Relaxed structures: BaV2P2

In BaV2P2, one P atom in 10 was replaced by C, S or As. All runs used one cell of 25 atoms, in which the atoms and the lattice relaxed.

BaV2P2 (I4/mmm), relaxed in PBEsol:
{"group": "I4/mmm", "cell": {"a": 3.773, "c": 13.322}, "sites": [["Ba", "2a", 0, 0, 0], ["P", "4e", 0, 0, 0.3591], ["V", "4d", 0, 0.5, 0.25]]}

BaV2P2 (I4/mmm), relaxed in r2SCAN+SOC:
{"group": "I4/mmm", "cell": {"a": 3.815, "c": 13.567}, "sites": [["Ba", "2a", 0, 0, 0], ["P", "4e", 0, 0, 0.3567], ["V", "4d", 0, 0.5, 0.25]]}

C substituting for P in BaV2P2 (I4/mmm), 1 in 10, relaxed in r2SCAN:
{"group": "I4", "cell": {"a": 8.489, "c": 13.532}, "sites": [["Ba", "2a", 0, 0, 0.2008], ["Ba", "8c", 0.1002, 0.3007, 0.7016], ["C", "2a", 0, 0, 0.5071], ["P", "2a", 0, 0, 0.8385], ["P", "8c", 0.1, 0.3015, 0.3457], ["P", "8c", 0.1031, 0.3005, 0.0602], ["V", "4b", 0, 0.5, 0.4535], ["V", "8c", 0.0969, 0.8023, 0.9525], ["V", "8c", 0.0997, 0.8027, 0.4516]]}

C substituting for P in BaV2P2 (I4/mmm), 1 in 10, relaxed in PBEsol:
{"group": "I4", "cell": {"a": 8.406, "c": 13.278}, "sites": [["Ba", "2a", 0, 0, 0.2012], ["Ba", "8c", 0.0999, 0.3001, 0.7015], ["C", "2a", 0, 0, 0.5085], ["P", "2a", 0, 0, 0.8374], ["P", "8c", 0.0999, 0.3014, 0.3433], ["P", "8c", 0.1022, 0.3002, 0.0623], ["V", "4b", 0, 0.5, 0.4534], ["V", "8c", 0.0974, 0.8016, 0.9526], ["V", "8c", 0.0998, 0.8023, 0.4519]]}

C substituting for P in BaV2P2 (I4/mmm), 1 in 10, relaxed in r2SCAN+SOC:
{"group": "I4", "cell": {"a": 8.49, "c": 13.529}, "sites": [["Ba", "2a", 0, 0, 0.2008], ["Ba", "8c", 0.1002, 0.3007, 0.7016], ["C", "2a", 0, 0, 0.5071], ["P", "2a", 0, 0, 0.8384], ["P", "8c", 0.1, 0.3015, 0.3457], ["P", "8c", 0.1031, 0.3004, 0.0602], ["V", "4b", 0, 0.5, 0.4535], ["V", "8c", 0.0969, 0.8023, 0.9525], ["V", "8c", 0.0997, 0.8027, 0.4516]]}

S substituting for P in BaV2P2 (I4/mmm), 1 in 10, relaxed in r2SCAN:
{"group": "I4", "cell": {"a": 8.485, "c": 13.624}, "sites": [["Ba", "2a", 0, 0, 0.1995], ["Ba", "8c", 0.1007, 0.301, 0.7007], ["P", "2a", 0, 0, 0.8422], ["P", "8c", 0.1001, 0.3, 0.3426], ["P", "8c", 0.1017, 0.301, 0.0572], ["S", "2a", 0, 0, 0.5574], ["V", "4b", 0, 0.5, 0.4502], ["V", "8c", 0.0988, 0.802, 0.4491], ["V", "8c", 0.0997, 0.8001, 0.9506]]}

S substituting for P in BaV2P2 (I4/mmm), 1 in 10, relaxed in PBEsol:
{"group": "I4", "cell": {"a": 8.393, "c": 13.382}, "sites": [["Ba", "2a", 0, 0, 0.1995], ["Ba", "8c", 0.1005, 0.3006, 0.7006], ["P", "2a", 0, 0, 0.8403], ["P", "8c", 0.1001, 0.2999, 0.3403], ["P", "8c", 0.1012, 0.3009, 0.0596], ["S", "2a", 0, 0, 0.5581], ["V", "4b", 0, 0.5, 0.45], ["V", "8c", 0.099, 0.8014, 0.4494], ["V", "8c", 0.1, 0.7999, 0.9506]]}

S substituting for P in BaV2P2 (I4/mmm), 1 in 10, relaxed in r2SCAN+SOC:
{"group": "I4", "cell": {"a": 8.485, "c": 13.621}, "sites": [["Ba", "2a", 0, 0, 0.1995], ["Ba", "8c", 0.1007, 0.301, 0.7007], ["P", "2a", 0, 0, 0.8421], ["P", "8c", 0.1001, 0.3, 0.3426], ["P", "8c", 0.1017, 0.301, 0.0572], ["S", "2a", 0, 0, 0.5574], ["V", "4b", 0, 0.5, 0.4501], ["V", "8c", 0.0988, 0.802, 0.4491], ["V", "8c", 0.0997, 0.8001, 0.9505]]}

As substituting for P in BaV2P2 (I4/mmm), 1 in 10, relaxed in r2SCAN:
{"group": "I4", "cell": {"a": 8.546, "c": 13.623}, "sites": [["As", "2a", 0, 0, 0.5637], ["Ba", "2a", 0, 0, 0.1995], ["Ba", "8c", 0.1014, 0.303, 0.7009], ["P", "2a", 0, 0, 0.8444], ["P", "8c", 0.0997, 0.2997, 0.0561], ["P", "8c", 0.1002, 0.3002, 0.343], ["V", "4b", 0, 0.5, 0.4497], ["V", "8c", 0.1001, 0.7993, 0.9496], ["V", "8c", 0.1009, 0.7981, 0.4487]]}

As substituting for P in BaV2P2 (I4/mmm), 1 in 10, relaxed in PBEsol:
{"group": "I4", "cell": {"a": 8.451, "c": 13.374}, "sites": [["As", "2a", 0, 0, 0.5659], ["Ba", "2a", 0, 0, 0.1995], ["Ba", "8c", 0.1016, 0.3034, 0.701], ["P", "2a", 0, 0, 0.8414], ["P", "8c", 0.1001, 0.2997, 0.0584], ["P", "8c", 0.1004, 0.3004, 0.3408], ["V", "4b", 0, 0.5, 0.4498], ["V", "8c", 0.0997, 0.7997, 0.9496], ["V", "8c", 0.1009, 0.7982, 0.4486]]}

As substituting for P in BaV2P2 (I4/mmm), 1 in 10, relaxed in r2SCAN+SOC:
{"group": "I4", "cell": {"a": 8.546, "c": 13.618}, "sites": [["As", "2a", 0, 0, 0.5637], ["Ba", "2a", 0, 0, 0.1995], ["Ba", "8c", 0.1014, 0.303, 0.7009], ["P", "2a", 0, 0, 0.8444], ["P", "8c", 0.0998, 0.2997, 0.0561], ["P", "8c", 0.1002, 0.3002, 0.3429], ["V", "4b", 0, 0.5, 0.4497], ["V", "8c", 0.1001, 0.7993, 0.9496], ["V", "8c", 0.101, 0.7981, 0.4487]]}
